Relaxed structures: monolayer WSSe (Se side down) on Hf(10-10)

The learned potential PET-MAD placed the sheet on the contact. DFT then relaxed the sheet and the contact's outer planes.

The sheet on a slab of the contact (Hf40S9Se9W9), relaxed in r2SCAN+rVV10:
67
Lattice="3.233 0 0 -1.6165 25.1987 0 0 0 28.8606" pbc="T T F"
Hf -0.162 2.52 7.126
Hf -0.485 7.56 7.126
Hf -0.808 12.599 7.126
Hf -1.131 17.639 7.126
Hf -1.455 22.679 7.126
Hf 1.617 0 7.96
Hf 1.293 5.04 7.96
Hf 0.97 10.079 7.96
Hf 0.647 15.119 7.96
Hf 0.323 20.159 7.96
Hf 1.455 2.52 9.751
Hf 1.131 7.56 9.751
Hf 0.808 12.599 9.751
Hf 0.485 17.639 9.751
Hf 0.162 22.679 9.751
Hf 0 0 10.635
Hf -0.323 5.04 10.635
Hf -0.647 10.079 10.635
Hf -0.97 15.119 10.635
Hf -1.293 20.159 10.635
Hf -0.162 2.52 12.497
Hf -0.485 7.56 12.497
Hf -0.808 12.599 12.497
Hf -1.132 17.639 12.497
Hf -1.455 22.679 12.497
Hf 1.617 0 13.362
Hf 1.293 5.04 13.362
Hf 0.97 10.079 13.362
Hf 0.647 15.119 13.362
Hf 0.323 20.159 13.362
Hf 1.384 2.568 15.215
Hf 1.076 7.547 15.198
Hf 0.786 12.568 15.193
Hf 0.126 22.776 15.199
Hf 0.497 17.708 15.252
Hf 2.569 10.061 15.911
Hf 3.203 0.065 15.957
Hf 2.86 5.068 15.952
Hf -0.926 15.034 16.096
Hf -1.173 20.266 16.056
Se 0.719 13.951 17.985
Se -0.922 16.938 17.951
Se -0.882 22.522 18.074
Se 0.63 19.642 18.172
Se 0.798 8.355 18.309
Se 2.373 11.172 18.294
Se 0.801 2.838 18.436
Se 2.339 0.07 18.462
Se 2.399 5.594 18.526
W -0.903 15.064 19.753
W 0.697 17.665 19.809
W 0.755 12.174 19.933
W -0.946 20.664 19.888
W 2.397 9.339 20.043
W 0.742 23.251 19.991
W 0.75 0.994 20.184
W 2.408 3.702 20.212
W 0.789 6.597 20.186
S 0.718 14.137 21.291
S 0.668 19.584 21.331
S -0.921 16.824 21.356
S 2.375 11.302 21.49
S -0.882 22.358 21.532
S 0.785 8.509 21.631
S 0.745 25.111 21.611
S 2.406 5.638 21.704
S 0.788 2.798 21.762

The sheet on a slab of the contact (Hf50S9Se9W9), relaxed in r2SCAN+rVV10:
77
Lattice="3.233 0 0 -1.6165 25.1987 0 0 0 31.6154" pbc="T T F"
Hf 1.455 2.52 7.079
Hf 1.131 7.56 7.079
Hf 0.808 12.599 7.079
Hf 0.485 17.639 7.079
Hf 0.162 22.679 7.079
Hf 0 0 7.915
Hf -0.323 5.04 7.915
Hf -0.647 10.079 7.915
Hf -0.97 15.119 7.915
Hf -1.293 20.159 7.915
Hf -0.162 2.52 9.69
Hf -0.485 7.56 9.69
Hf -0.808 12.599 9.69
Hf -1.131 17.639 9.69
Hf -1.455 22.679 9.69
Hf 1.617 0 10.595
Hf 1.293 5.04 10.595
Hf 0.97 10.079 10.595
Hf 0.647 15.119 10.595
Hf 0.323 20.159 10.595
Hf 1.455 2.52 12.45
Hf 1.131 7.56 12.45
Hf 0.808 12.599 12.45
Hf 0.485 17.639 12.45
Hf 0.162 22.679 12.45
Hf 0 0 13.334
Hf -0.323 5.04 13.334
Hf -0.647 10.079 13.334
Hf -0.97 15.119 13.334
Hf -1.293 20.159 13.334
Hf -0.162 2.52 15.199
Hf -0.485 7.56 15.199
Hf -0.808 12.599 15.199
Hf -1.132 17.639 15.199
Hf -1.455 22.679 15.199
Hf 1.617 0 16.064
Hf 1.293 5.04 16.064
Hf 0.97 10.079 16.064
Hf 0.647 15.119 16.064
Hf 0.323 20.159 16.064
Hf 1.396 2.536 17.93
Hf 1.103 7.54 17.907
Hf 0.852 12.564 17.878
Hf 0.468 17.658 17.905
Hf 0.081 22.727 17.923
Hf -0.636 10.067 18.607
Hf 3.169 0.025 18.681
Hf 2.881 5.054 18.661
Hf -1.25 20.146 18.676
Hf -0.808 15.009 18.855
Se 0.919 13.908 20.749
Se -0.616 16.921 20.776
Se -0.621 11.1 21.027
Se 1.039 8.266 21.052
Se 0.981 19.646 21.077
Se -0.554 22.436 21.095
Se 1.087 2.731 21.249
Se 2.676 5.502 21.287
Se 1.067 25.185 21.315
W -0.662 14.994 22.521
W 1.009 17.637 22.641
W 0.992 12.106 22.669
W -0.589 9.261 22.775
W -0.602 20.557 22.818
W 1.057 6.519 22.937
W 1.066 23.233 22.915
W 1.077 0.915 23.026
W 2.694 3.637 22.997
S 0.957 14.055 24.047
S -0.619 11.226 24.22
S -0.618 16.726 24.152
S 1.007 19.48 24.251
S 1.034 8.441 24.369
S -0.557 22.3 24.445
S 2.678 5.584 24.469
S 1.073 25.093 24.499
S 1.08 2.759 24.561
